Relaxed structures: amorphous Si34Ti7Te59 oxide

A learned potential made each cell by melting and quenching, and DFT then relaxed it at 0 K.

A cell of the glass, with its volume free (O66Si11Te20Ti2), relaxed in r2SCAN+rVV10:
99
Lattice="11.3787 0 0 0 11.3787 0 0 0 11.3787" pbc="T T T"
Te 6.534 4.632 0.006
O 1.056 8.796 0.012
Te 0.85 1.132 0.308
Te 2.683 7.947 0.518
O 10.63 0.245 0.649
O 4.621 5.213 0.58
Te 4.467 10.752 1.001
Si 3.715 3.985 1.147
O 10.072 8.831 1.262
O 6.231 7.833 1.4
O 2.969 0.343 1.519
Te 9.035 1.446 1.557
O 11.338 4.891 1.838
O 4.582 2.829 1.863
O 1.552 7.017 1.854
O 3.279 8.907 2.122
O 8.507 11.092 2.063
O 0.943 1.759 2.154
O 7.295 2.095 2.225
O 2.55 4.505 2.16
Si 1.329 5.532 2.44
Si 9.384 9.736 2.399
Si 6.723 8.116 2.938
O 8.16 8.826 2.964
Ti 5.92 2.646 3.234
O 10.72 10.208 3.23
Te 2.491 1.468 3.326
O 6.112 4.498 3.253
O 4.141 6.666 3.25
Si 3.96 8.239 3.482
O 5.449 8.964 3.564
O 5.039 0.916 3.733
O 6.891 6.835 3.907
O 1.987 11.119 4.043
O 1.051 5.643 4.066
O 10.141 1.403 4.166
Te 5.462 5.664 4.578
O 4.168 3.632 4.703
O 2.985 8.545 4.742
O 1.469 2.239 4.789
Te 10.863 2.999 4.828
O 9.013 3.708 5.044
Te 10.893 10.772 5.043
O 6.652 2.34 5.051
O 9.224 9.853 5.138
O 0.82 9.358 5.345
Si 2.441 10.078 5.308
Te 5.469 0.399 5.502
O 4.109 10.469 5.473
Te 1.352 6.514 5.725
O 6.808 5.011 5.884
O 2.772 5.445 6.211
Te 3.291 3.313 6.311
Te 7.701 3.464 6.358
O 4.35 1.551 6.525
O 9.751 7.462 6.479
O 0.06 5.399 6.65
Te 8.444 8.781 6.588
O 10.956 2.57 6.71
O 2.117 10.906 6.774
O 4.703 3.998 7.434
O 8.685 4.987 7.529
O 9.389 10.102 7.624
Te 10.132 5.963 8.032
O 5.102 6.548 8.083
Te 5.042 8.493 8.376
Ti 11.194 2.451 8.53
O 3.221 8.655 8.514
O 5.515 10.76 8.5
Si 4.678 5.104 8.634
O 7.924 8.377 8.627
Te 1.668 10.587 8.576
O 0.396 0.661 8.715
O 1.6 3.11 8.918
O 9.457 2.008 8.996
O 6.86 1.641 9.085
O 10.741 4.424 9.122
Te 4.935 1.014 9.184
O 2.964 0.298 9.326
O 3.214 5.155 9.307
Te 8.652 9.906 9.524
O 5.755 4.445 9.671
Si 8.144 2.162 9.912
Si 2.211 4.099 10.02
O 10.344 9.149 9.992
O 5.429 8.143 10.268
O 8.061 3.689 10.477
O 1.218 5.124 10.847
O 7.292 6.323 10.931
O 5.169 0.566 11.056
O 11.327 2.683 11.067
O 10.617 6.772 11.064
O 7.837 8.991 11.123
O 8.227 1.179 11.241
O 2.984 3.269 11.214
Si 6.725 7.843 11.225
O 3.448 9.708 11.178
Te 10.772 4.805 11.31
Si 10.844 8.341 11.335

A cell of the glass, with its volume free (O66Si11Te20Ti2), relaxed in r2SCAN+rVV10:
99
Lattice="11.3539 0 0 0 11.3539 0 0 0 11.3539" pbc="T T T"
O 9.916 2.2 0.079
O 2.728 3.082 0.066
O 5.802 4.377 0.455
O 0 10.669 0.519
Si 0.863 6.993 0.609
O 5.069 1.788 0.748
O 10.882 6.068 0.708
O 2.249 6.295 1.08
O 7.58 6.402 1.147
O 6.788 9.376 1.276
O 8.453 4.029 1.387
Te 8.584 9.535 1.38
Si 9.141 2.574 1.482
O 0.598 8.253 1.628
O 7.951 1.467 1.656
Te 3.447 2.871 1.836
Si 0.644 9.841 1.757
O 2.203 10.324 1.92
Te 6.672 4.988 2.049
O 5.128 6.425 1.997
O 1.525 2.735 2.224
O 10.309 2.51 2.594
O 3.578 1.083 2.667
Te 3.407 6.675 2.746
O 8.925 8.204 2.776
Te 6.912 0.642 3.099
Si 0.28 3.32 3.091
O 11.322 4.915 3.062
O 11.124 10.22 3.077
O 3.024 4.868 3.16
Si 2.927 11.059 3.188
O 8.22 10.67 3.297
O 4.027 10.028 3.836
O 7.767 6.052 3.911
Te 7.441 7.894 3.979
Te 11.052 6.366 4.308
O 1.757 11.315 4.271
O 7.39 1.836 4.418
Si 0.265 10.752 4.517
O 0.54 3.005 4.644
O 4.229 6.423 4.712
O 4.926 3.67 5.017
O 1.406 6.426 4.982
O 10.812 0.66 5.141
Te 3.356 4.896 5.386
O 6.177 10.4 5.504
O 8.371 8.304 5.561
O 0.196 9.529 5.584
O 10.172 5.477 5.732
Si 0.053 2.026 5.83
Te 4.418 9.925 5.765
O 3.725 0.305 5.898
Te 8.103 4.439 6.145
Te 5.508 2.242 6.208
Te 8.422 10.612 6.424
O 7.078 5.956 6.642
O 1.381 1.899 6.736
O 10.243 2.706 6.73
O 6.735 3.395 7.14
O 4.051 5.407 7.131
Si 0.192 9.889 7.208
O 3.993 2.411 7.307
O 7.695 0.642 7.538
Ti 2.712 0.876 7.474
O 10.099 10.621 7.453
O 1.491 10.791 7.466
Te 10.975 4.433 7.791
O 9.022 4.629 7.843
Te 7.794 7.334 7.871
O 7.713 9.557 7.86
O 5.902 7.719 8.145
O 0.197 8.543 8.081
O 2.052 6.708 8.215
O 4.081 10.873 8.25
Si 3.259 5.666 8.512
O 10.865 6.148 8.864
Si 0.706 7.273 8.92
O 2.497 4.316 9.06
Ti 7.2 11.056 9.175
O 2.555 1.628 9.335
O 10.904 3.415 9.397
O 11.168 0.686 9.513
Te 9.627 1.824 9.586
O 7.536 6.577 9.63
O 5.97 0.955 9.678
O 4.768 3.269 9.704
O 4.306 6.106 9.653
Si 3.165 3.063 9.835
O 3.811 8.633 9.919
O 6.066 9.729 9.906
Te 5.465 7.583 10.078
Te 4.173 10.517 10.086
O 8.585 0.155 10.207
O 2.039 10.478 10.208
O 0.985 7.602 10.467
Te 6.146 2.618 10.813
Te 1.129 0.576 10.898
Te 9.081 6.199 11.212
O 9.172 8.078 11.293
